Relaxed structures: I4/mmm TiAl3(112) on P-31m BaSb2O6(10-11)

3 cells of TiAl3(112) on 2 of BaSb2O6(10-11), with [1-10] along [1-210]; the film is strained by −1.5% and −2.8% in the plane and +0.6% along its normal. The learned potential PET-MAD placed the film on the substrate, for up to three pairs of terminations. DFT then relaxed up to 6 Å on each side of the interface, with the rest of the substrate held and the rest of the film rigid, and the same atoms of each slab alone.

The interface (54 Al, 12 Ba, 72 O, 24 Sb and 18 Ti atoms), relaxed in r2SCAN+rVV10:
180
Lattice="5.3134 0 0 0 14.7421 0 0 0 48" pbc="T T F"
O 0.386 1.651 7.144
O 3.043 9.022 7.144
O 1.589 4.401 7.181
O 4.246 11.772 7.181
Sb 0.043 3.341 7.856
O 4.321 5.062 7.889
Sb 2.7 10.712 7.856
O 1.664 12.433 7.889
Ba 2.535 0.346 8.177
Ba 5.192 7.717 8.177
O 3.631 2.744 8.691
O 0.975 10.115 8.691
Sb 2.652 4.484 8.842
Sb 5.309 11.855 8.842
O 2.048 6.346 9.296
O 4.705 13.717 9.296
O 1.058 3.458 9.527
O 3.714 10.829 9.527
O 1.651 0.095 10.691
O 3.307 4.647 10.729
O 4.308 7.466 10.691
O 0.65 12.018 10.729
Sb 2.656 6.458 11.213
Sb 5.312 13.829 11.213
O 4.298 0.771 11.548
O 1.642 8.143 11.548
Ba 5.271 3.263 11.893
Ba 2.615 10.634 11.893
O 1.021 5.729 12.114
O 3.678 13.1 12.114
Sb 2.657 0.045 12.429
Sb 0 7.416 12.429
O 2.042 1.878 12.928
O 3.678 6.394 12.946
O 4.699 9.249 12.928
O 1.021 13.765 12.946
O 3.271 0.127 14.327
O 4.292 2.982 14.309
O 0.615 7.498 14.327
O 1.636 10.353 14.309
Sb 2.657 1.96 14.826
Sb 0 9.331 14.826
O 1.636 3.647 15.141
O 4.292 11.018 15.141
Ba 2.657 6.124 15.425
Ba 0 13.495 15.425
O 1.021 1.231 15.709
O 3.678 8.602 15.709
Sb 0 2.917 16.024
Sb 2.657 10.289 16.024
O 3.678 1.896 16.541
O 4.699 4.751 16.523
O 1.021 9.267 16.541
O 2.042 12.122 16.523
O 0.615 3 17.922
O 1.636 5.854 17.904
O 3.271 10.371 17.922
O 4.292 13.226 17.904
Sb 0 4.833 18.421
Sb 2.657 12.204 18.421
O 4.292 6.519 18.736
O 1.636 13.89 18.736
Ba 2.657 1.626 19.02
Ba 0 8.997 19.02
O 3.678 4.104 19.303
O 1.021 11.475 19.303
Sb 2.657 5.79 19.619
Sb 0 13.161 19.619
O 4.699 0.252 20.117
O 1.021 4.768 20.135
O 2.042 7.623 20.117
O 3.678 12.139 20.135
O 1.636 1.356 21.499
O 3.271 5.872 21.517
O 4.292 8.727 21.499
O 0.615 13.243 21.517
Sb 0 0.334 22.015
Sb 2.657 7.705 22.015
O 1.649 9.393 22.289
O 4.302 2.028 22.412
Ba 2.595 11.908 22.625
Ba 0.027 4.479 22.767
O 1.028 6.987 22.918
O 3.689 14.35 22.901
Sb 0.001 8.688 23.151
Sb 2.665 1.28 23.284
O 4.716 10.569 23.538
O 1.043 0.201 23.701
O 3.684 7.653 23.712
O 2 3.015 23.949
O 0.544 8.844 25.007
O 1.492 11.797 25.131
O 3.215 1.19 25.234
O 4.378 3.806 25.49
Sb 5.185 10.689 25.45
O 4.198 12.361 25.817
Sb 2.605 3.044 25.923
O 1.73 4.843 25.916
Ba 2.5 7.54 26.045
Ba 0.148 14.69 26.063
O 3.493 9.944 26.2
Sb 5.234 5.168 26.754
Sb 2.578 11.583 26.844
O 1.247 2.142 27.085
O 0.816 10.31 27.12
O 3.212 3.377 28.053
O 0.355 7.96 28.261
O 1.558 14.005 28.421
Al 0.447 9.76 28.824
Ti 1.601 2.43 29.035
Al 4.261 2.333 29.216
Al 2.995 4.842 29.318
Al 4.302 7.247 29.324
Al 2.961 14.731 29.425
Al 0.386 4.82 29.479
Ti 1.655 7.319 29.502
Ti 1.742 12.269 29.463
Al 0.27 14.71 29.527
Al 3 9.675 29.576
Al 4.397 11.913 29.558
Al 1.682 3.747 31.643
Ti 4.329 3.773 31.63
Al 0.345 1.344 31.718
Al 3.017 1.336 31.699
Al 0.325 6.235 31.719
Al 3.004 6.217 31.741
Ti 4.338 8.678 31.712
Al 0.386 11.106 31.74
Ti 4.315 13.604 31.651
Al 1.673 8.685 31.75
Al 3.02 11.135 31.778
Al 1.665 13.609 31.758
Ti 1.669 0.264 34.005
Al 4.322 0.262 34.004
Al 0.346 2.721 34.007
Al 2.994 2.72 34.008
Ti 1.669 5.178 34.005
Al 4.322 5.176 34.004
Al 0.346 7.635 34.007
Al 2.994 7.634 34.008
Ti 1.669 10.092 34.005
Al 4.322 10.09 34.004
Al 0.346 12.549 34.007
Al 2.994 12.548 34.008
Al 1.666 1.662 36.298
Ti 4.325 1.664 36.3
Al 0.338 4.12 36.303
Al 3.003 4.121 36.302
Al 1.666 6.577 36.298
Ti 4.325 6.578 36.3
Al 0.338 9.034 36.303
Al 3.003 9.035 36.302
Al 1.666 11.491 36.298
Ti 4.325 11.492 36.3
Al 0.338 13.948 36.303
Al 3.003 13.949 36.302
Al 0.347 0.623 38.6
Al 2.993 0.623 38.598
Ti 1.671 3.088 38.605
Al 4.327 3.059 38.561
Al 0.347 5.537 38.6
Al 2.993 5.537 38.598
Ti 1.671 8.002 38.605
Al 4.327 7.973 38.561
Al 0.347 10.451 38.6
Al 2.993 10.451 38.598
Ti 1.671 12.916 38.605
Al 4.327 12.887 38.561
Ti 4.327 4.47 40.829
Ti 4.327 9.384 40.829
Ti 4.327 14.299 40.829
Al 0.313 2.073 40.895
Al 3.028 2.07 40.892
Al 1.672 4.613 40.949
Al 0.313 6.987 40.895
Al 3.028 6.984 40.892
Al 1.672 9.527 40.949
Al 0.313 11.901 40.895
Al 3.028 11.898 40.892
Al 1.672 14.441 40.949

The strained slab of I4/mmm TiAl3(112) alone (54 Al and 18 Ti atoms), relaxed in r2SCAN+rVV10:
72
Lattice="5.3134 0 0 0 14.7421 0 0 0 25.6" pbc="T T F"
Al 4.294 2.211 6.942
Al 4.293 7.125 6.942
Al 4.294 12.039 6.942
Ti 1.637 2.331 7.123
Al 0.341 4.75 7.058
Al 2.933 4.75 7.057
Ti 1.637 7.245 7.123
Al 0.341 9.664 7.058
Al 2.933 9.664 7.057
Ti 1.637 12.159 7.123
Al 0.341 14.578 7.058
Al 2.933 14.578 7.057
Al 0.307 1.263 9.341
Al 2.966 1.263 9.341
Ti 4.293 3.714 9.326
Al 0.307 6.177 9.341
Al 2.966 6.177 9.341
Ti 4.293 8.628 9.326
Al 0.307 11.091 9.341
Al 2.966 11.091 9.341
Ti 4.293 13.542 9.326
Al 1.636 3.737 9.376
Al 1.637 8.651 9.376
Al 1.636 13.565 9.376
Ti 1.635 0.212 11.652
Al 4.289 0.21 11.65
Al 0.313 2.669 11.654
Al 2.961 2.668 11.655
Ti 1.635 5.126 11.652
Al 4.289 5.124 11.65
Al 0.313 7.583 11.654
Al 2.961 7.582 11.655
Ti 1.635 10.04 11.652
Al 4.289 10.038 11.65
Al 0.313 12.497 11.654
Al 2.961 12.496 11.655
Al 1.632 1.611 13.945
Ti 4.292 1.612 13.946
Al 0.304 4.068 13.949
Al 2.97 4.069 13.948
Al 1.632 6.525 13.945
Ti 4.292 6.526 13.946
Al 0.304 8.982 13.949
Al 2.97 8.983 13.948
Al 1.632 11.439 13.945
Ti 4.292 11.44 13.946
Al 0.304 13.896 13.949
Al 2.97 13.897 13.948
Al 0.314 0.571 16.247
Al 2.96 0.571 16.245
Al 4.294 3.007 16.207
Al 0.314 5.485 16.247
Al 2.96 5.485 16.245
Al 4.294 7.921 16.207
Al 0.314 10.399 16.247
Al 2.96 10.399 16.245
Al 4.294 12.835 16.207
Ti 1.638 3.036 16.252
Ti 1.638 7.95 16.252
Ti 1.638 12.864 16.252
Al 0.28 2.021 18.541
Al 2.995 2.018 18.538
Ti 4.294 4.418 18.476
Al 0.28 6.935 18.541
Al 2.995 6.932 18.538
Ti 4.294 9.332 18.476
Al 0.28 11.849 18.541
Al 2.995 11.846 18.538
Ti 4.294 14.247 18.476
Al 1.639 4.561 18.595
Al 1.639 9.475 18.595
Al 1.639 14.389 18.595
